Relaxed surfaces of TiTaN2 (P4/mmm)

Miller indices refer to the conventional cell with roughly a = 3.1 Å, c = 4.3 Å. A slab's termination, or an adsorbate's site, needn't be the most stable one. Unless it was free, the lattice is the bulk crystal's, which may come from another functional.

A (110) slab (8 N, 4 Ta and 4 Ti atoms), relaxed in r2SCAN with the first 8 atoms held:
16
Lattice="4.3097 0 0 0 4.3287 0 0 0 21.3931" pbc="T T F"
Ti 0 0 9.614
N 2.155 0 9.614
N 0 2.164 9.614
Ta 2.155 2.164 9.614
N 0 0 11.779
Ta 2.155 0 11.779
Ti 0 2.164 11.779
N 2.155 2.164 11.779
N 2.155 2.164 7.335
N 0 0 7.369
Ta 2.155 0 7.574
Ti 0 2.164 7.593
Ti 0 0 13.801
Ta 2.155 2.164 13.819
N 0 2.164 14.024
N 2.155 0 14.058

A (110) slab (8 N, 4 Ta and 4 Ti atoms), relaxed in r2SCAN with the first 8 atoms held:
16
Lattice="4.3097 0 0 0 4.3287 0 0 0 21.3931" pbc="T T F"
N 0 0 6.119
N 2.155 2.164 6.085
Ta 2.155 0 6.324
Ti 0 2.164 6.343
Ti 0 0 8.364
N 2.155 0 8.364
N 0 2.164 8.364
Ta 2.155 2.164 8.364
N 0 0 10.522
N 2.155 2.164 10.526
Ta 2.155 0 10.641
Ti 0 2.164 10.571
Ti 0 0 12.576
Ta 2.155 2.164 12.594
N 0 2.164 12.816
N 2.155 0 12.868

A (110) slab with H added as an adsorbate (1 H, 16 N, 8 Ta and 8 Ti atoms), relaxed in r2SCAN with the first 16 atoms held:
33
Lattice="4.3097 4.3287 0 -4.3097 4.3287 0 0 0 21.3931" pbc="T T F"
N 0 0 6.119
N -2.155 2.164 6.085
N 2.155 2.164 6.085
N 0 4.329 6.119
Ti 0 2.164 6.343
Ta -2.155 4.329 6.324
Ta 2.155 4.329 6.324
Ti 0 6.493 6.343
Ti 0 0 8.364
Ta -2.155 2.164 8.364
N 0 2.164 8.364
Ta 2.155 2.164 8.364
N -2.155 4.329 8.364
Ti 0 4.329 8.364
N 2.155 4.329 8.364
N 0 6.493 8.364
N 0 0 10.538
N -2.154 2.164 10.533
Ti 0.056 2.164 10.536
N 0 4.329 10.538
N -2.153 6.492 10.497
Ti -0.053 6.494 10.535
Ta 2.155 4.274 10.626
Ta -2.155 4.382 10.617
Ti 0.005 4.329 12.584
Ti 4.308 4.33 12.584
Ta 2.156 6.49 12.568
N -0.008 2.165 12.743
N 0.009 6.494 12.743
Ta 2.155 2.17 12.779
N -2.154 4.316 12.813
N 2.156 4.343 12.825
H 2.15 2.166 14.57

A (110) slab with N added as an adsorbate (17 N, 8 Ta and 8 Ti atoms), relaxed in r2SCAN with the first 16 atoms held:
33
Lattice="4.3097 4.3287 0 -4.3097 4.3287 0 0 0 21.3931" pbc="T T F"
N 0 0 6.119
N -2.155 2.164 6.085
N 2.155 2.164 6.085
N 0 4.329 6.119
Ti 0 2.164 6.343
Ta -2.155 4.329 6.324
Ta 2.155 4.329 6.324
Ti 0 6.493 6.343
Ti 0 0 8.364
Ta -2.155 2.164 8.364
N 0 2.164 8.364
Ta 2.155 2.164 8.364
N -2.155 4.329 8.364
Ti 0 4.329 8.364
N 2.155 4.329 8.364
N 0 6.493 8.364
Ti 0.061 2.148 10.513
N -2.155 2.202 10.537
N 2.155 2.184 10.527
N 0 4.312 10.549
Ti -0.061 6.476 10.513
N 0 8.64 10.549
Ta -2.155 4.373 10.572
Ta 2.155 4.355 10.719
N -2.155 4.297 12.627
Ti 0.083 4.308 12.611
Ti 4.227 4.308 12.611
Ta 2.155 6.396 12.59
N -0.026 2.128 12.724
N 0.026 6.456 12.724
N 2.155 4.245 12.906
Ta -2.155 6.412 13.333
N -2.155 6.255 15.036

A (110) slab with N added as an adsorbate (17 N, 8 Ta and 8 Ti atoms), relaxed in r2SCAN with the first 16 atoms held:
33
Lattice="4.3097 4.3287 0 -4.3097 4.3287 0 0 0 21.3931" pbc="T T F"
N 0 0 6.119
N -2.155 2.164 6.085
N 2.155 2.164 6.085
N 0 4.329 6.119
Ti 0 2.164 6.343
Ta -2.155 4.329 6.324
Ta 2.155 4.329 6.324
Ti 0 6.493 6.343
Ti 0 0 8.364
Ta -2.155 2.164 8.364
N 0 2.164 8.364
Ta 2.155 2.164 8.364
N -2.155 4.329 8.364
Ti 0 4.329 8.364
N 2.155 4.329 8.364
N 0 6.493 8.364
Ti 0.004 2.101 10.478
N -2.141 2.198 10.507
N -0.008 4.324 10.516
N 4.298 4.318 10.53
Ta -2.189 4.355 10.516
Ti 0.014 6.539 10.53
Ta 2.151 4.348 10.733
N -2.134 6.508 10.662
N -2.106 4.255 12.54
Ti 0.043 4.283 12.549
N -0.031 2.205 12.554
Ta 2.104 6.327 12.578
N 0.042 6.449 12.86
Ta -2.03 6.573 12.925
N 2.258 4.303 13.005
Ti -3.908 4.713 13.415
N -2.902 5.716 14.483

A (110) slab (16 N, 8 Ta and 8 Ti atoms), relaxed in r2SCAN with the first 16 atoms held:
32
Lattice="4.3097 4.3287 0 -4.3097 4.3287 0 0 0 21.3931" pbc="T T F"
N 0 0 6.119
N -2.155 2.164 6.085
N 2.155 2.164 6.085
N 0 4.329 6.119
Ti 0 2.164 6.343
Ta -2.155 4.329 6.324
Ta 2.155 4.329 6.324
Ti 0 6.493 6.343
Ti 0 0 8.364
Ta -2.155 2.164 8.364
N 0 2.164 8.364
Ta 2.155 2.164 8.364
N -2.155 4.329 8.364
Ti 0 4.329 8.364
N 2.155 4.329 8.364
N 0 6.493 8.364
N -2.155 2.168 10.535
Ti 0.002 2.162 10.506
N 2.155 2.167 10.534
Ta -2.155 4.331 10.539
N 0.001 4.326 10.53
Ti -0.002 6.491 10.506
N -0.001 8.655 10.53
Ta 2.155 4.33 10.7
Ta 2.155 2.245 12.586
Ti 0.081 4.328 12.566
Ti 4.229 4.328 12.566
Ta 2.155 6.41 12.586
N -2.155 4.328 12.683
N 0 2.164 12.766
N 0 6.493 12.766
N 2.155 4.327 12.996
